Relaxed structures: Pm-3m LuMg(100) on P4/mmm CoPt(001)

1 cell of LuMg(100) on 2 of CoPt(001), with [001] along [110]; the film is strained by +1.9% and +1.9% in the plane and −1.7% along its normal. The learned potential PET-MAD placed the film on the substrate, for up to three pairs of terminations. DFT then relaxed up to 6 Å on each side of the interface, with the rest of the substrate held and the rest of the film rigid, and the same atoms of each slab alone.

The interface (8 Co, 4 Lu, 4 Mg and 8 Pt atoms), relaxed in r2SCAN+rVV10:
24
Lattice="2.6719 2.6719 0 -2.6719 2.6719 0 0 0 40.96" pbc="T T F"
Co 0 0 6.587
Co 0 2.672 6.587
Pt -1.336 1.336 8.443
Pt 1.336 1.336 8.443
Co 0 0 10.298
Co 0 2.672 10.298
Pt -1.336 1.336 12.154
Pt 1.336 1.336 12.154
Co 0 0 14.009
Co 0 2.672 14.009
Pt -1.337 1.336 15.854
Pt 1.335 1.336 15.854
Co -0.001 2.672 17.721
Co 2.67 2.672 17.69
Pt 1.334 1.337 19.529
Pt 1.334 4.009 19.529
Lu 2.668 2.673 21.533
Mg -0.005 2.674 23.534
Lu 2.666 2.674 25.28
Mg -0.007 2.674 27.094
Lu 2.665 2.674 28.917
Mg -0.005 2.675 30.699
Lu 2.667 2.675 32.516
Mg -0.007 2.673 34.366

The strained slab of Pm-3m LuMg(100) alone (4 Lu and 4 Mg atoms), relaxed in r2SCAN+rVV10:
8
Lattice="2.6719 2.6719 0 -2.6719 2.6719 0 0 0 25.92" pbc="T T F"
Lu 2.664 2.676 6.602
Mg -0.008 2.676 8.347
Lu 2.664 2.676 10.171
Mg -0.009 2.675 12.004
Lu 2.663 2.675 13.827
Mg -0.008 2.676 15.61
Lu 2.664 2.676 17.426
Mg -0.009 2.674 19.277

The interface (8 Co, 4 Lu, 4 Mg and 8 Pt atoms), relaxed in r2SCAN+rVV10:
24
Lattice="2.6719 2.6719 0 -2.6719 2.6719 0 0 0 40.96" pbc="T T F"
Pt -1.336 1.336 6.7
Pt 1.336 1.336 6.7
Co 0 0 8.556
Co 0 2.672 8.556
Pt -1.336 1.336 10.411
Pt 1.336 1.336 10.411
Co 0 0 12.267
Co 0 2.672 12.267
Pt -1.336 1.336 14.123
Pt 1.336 1.336 14.123
Co -0.002 2.673 15.97
Co 2.67 2.673 15.97
Pt 1.333 1.338 17.786
Pt 1.333 4.01 17.813
Co -0.006 2.676 19.639
Co 2.667 2.673 19.639
Lu 1.325 1.342 21.627
Mg 1.321 4.015 23.504
Lu 1.32 1.343 25.244
Mg 1.319 4.015 27.049
Lu 1.319 1.343 28.872
Mg 1.32 4.015 30.654
Lu 1.32 1.343 32.471
Mg 1.319 4.013 34.322

The interface (8 Co, 4 Lu, 4 Mg and 8 Pt atoms), relaxed in r2SCAN+rVV10:
24
Lattice="2.6719 2.6719 0 -2.6719 2.6719 0 0 0 40.32" pbc="T T F"
Co 0 0 6.895
Co 0 2.672 6.895
Pt -1.336 1.336 8.75
Pt 1.336 1.336 8.75
Co 0 0 10.606
Co 0 2.672 10.606
Pt -1.336 1.336 12.462
Pt 1.336 1.336 12.462
Co 0 0 14.317
Co 0 2.672 14.317
Pt -1.336 1.336 16.151
Pt 1.336 1.336 16.151
Co -2.671 2.672 18.006
Co 0.001 2.672 18.008
Pt -1.335 1.336 19.822
Pt -1.335 4.007 19.822
Mg 0.002 2.671 21.498
Lu -2.669 2.671 22.502
Mg 0.006 2.67 24.479
Lu -2.665 2.669 26.298
Mg 0.007 2.669 28.121
Lu -2.667 2.669 29.914
Mg 0.008 2.673 31.704
Lu -2.663 2.67 33.483

The strained slab of Pm-3m LuMg(100) alone (4 Lu and 4 Mg atoms), relaxed in r2SCAN+rVV10:
8
Lattice="2.6719 2.6719 0 -2.6719 2.6719 0 0 0 25.92" pbc="T T F"
Mg 0.01 2.667 6.546
Lu -2.662 2.667 8.457
Mg 0.01 2.667 10.302
Lu -2.662 2.667 12.09
Mg 0.009 2.667 13.913
Lu -2.664 2.667 15.707
Mg 0.011 2.671 17.496
Lu -2.66 2.668 19.276
